Relaxed crystal structures

Na2Ca3Br6Cl2 (R-3m), relaxed in r2SCAN+rVV10:
{"group": "R-3m", "cell": {"a": 8.166, "c": 21.316}, "sites": [["Na", "6c", 0, 0, 0.3389], ["Ca", "9d", 0.5, 0, 0.5], ["Br", "18h", 0.1629, 0.8371, 0.2455], ["Cl", "6c", 0, 0, 0.1014]]}

CaBrF (P4/nmm), relaxed in r2SCAN+rVV10:
{"group": "P4/nmm", "origin": 1, "cell": {"a": 3.853, "c": 7.997}, "sites": [["Ca", "2c", 0, 0.5, 0.164], ["F", "2a", 0, 0, 0], ["Br", "2c", 0, 0.5, 0.6666]]}

Ca5IBr4F5 (P4/n), relaxed in r2SCAN+rVV10:
{"group": "P4/n", "origin": 1, "cell": {"a": 8.647, "c": 8.439}, "sites": [["Ca", "2c", 0, 0.5, 0.1555], ["Ca", "8g", 0.1977, 0.8982, 0.1541], ["F", "2a", 0, 0, 0], ["F", "8g", 0.199, 0.4006, -0.002], ["I", "2c", 0, 0.5, 0.6476], ["Br", "8g", 0.1993, 0.9028, 0.6834]]}

Ca(OH)Br (P63mc), relaxed in r2SCAN+rVV10:
{"group": "P6_3mc", "cell": {"a": 3.868, "c": 10.559}, "sites": [["Ca", "2b", "1/3", "2/3", 0], ["O", "2b", "1/3", "2/3", 0.5644], ["H", "2b", "1/3", "2/3", 0.6562], ["Br", "2a", 0, 0, 0.3142]]}

Ca(OH)Br (P63mc), relaxed in r2SCAN+rVV10:
{"group": "P6_3mc", "cell": {"a": 3.905, "c": 10.293}, "sites": [["Ca", "2b", "1/3", "2/3", 0], ["O", "2a", 0, 0, 0.06], ["H", "2a", 0, 0, 0.1541], ["Br", "2b", "1/3", "2/3", 0.3083]]}

Ca2HBr2F (P-4m2), relaxed in r2SCAN+rVV10:
{"group": "P-4m2", "cell": {"a": 3.847, "c": 7.931}, "sites": [["H", "1a", 0, 0, 0], ["F", "1b", 0.5, 0.5, 0], ["Ca", "2g", 0, 0.5, 0.163], ["Br", "2g", 0, 0.5, 0.6685]]}

Ca2HBr2F (P-4m2), relaxed in r2SCAN:
{"group": "P-4m2", "cell": {"a": 3.848, "c": 8.274}, "sites": [["H", "1a", 0, 0, 0], ["F", "1b", 0.5, 0.5, 0], ["Ca", "2g", 0, 0.5, 0.1571], ["Br", "2g", 0, 0.5, 0.678]]}

SrCaBr2F2 (P4mm), relaxed in r2SCAN+rVV10:
{"group": "P4mm", "cell": {"a": 4.044, "c": 7.493}, "sites": [["F", "2c", 0.5, 0, 0], ["Ca", "1a", 0, 0, 0.1633], ["Sr", "1b", 0.5, 0.5, 0.8079], ["Br", "1b", 0.5, 0.5, 0.3358], ["Br", "1a", 0, 0, 0.6407]]}

CaBrF (R-3m), relaxed in r2SCAN+rVV10:
{"group": "R-3m", "cell": {"a": 3.99, "c": 28.811}, "sites": [["Ca", "6c", 0, 0, 0.1133], ["F", "6c", 0, 0, 0.193], ["Br", "6c", 0, 0, 0.3887]]}

Ca2HBr2F (P42/nmc), relaxed in r2SCAN+rVV10:
{"group": "P4_2/nmc", "origin": 1, "cell": {"a": 3.847, "c": 15.871}, "sites": [["H", "2a", 0, 0, 0], ["F", "2b", 0, 0, 0.5], ["Ca", "4d", 0, 0.5, 0.0814], ["Br", "4d", 0, 0.5, 0.3343]]}
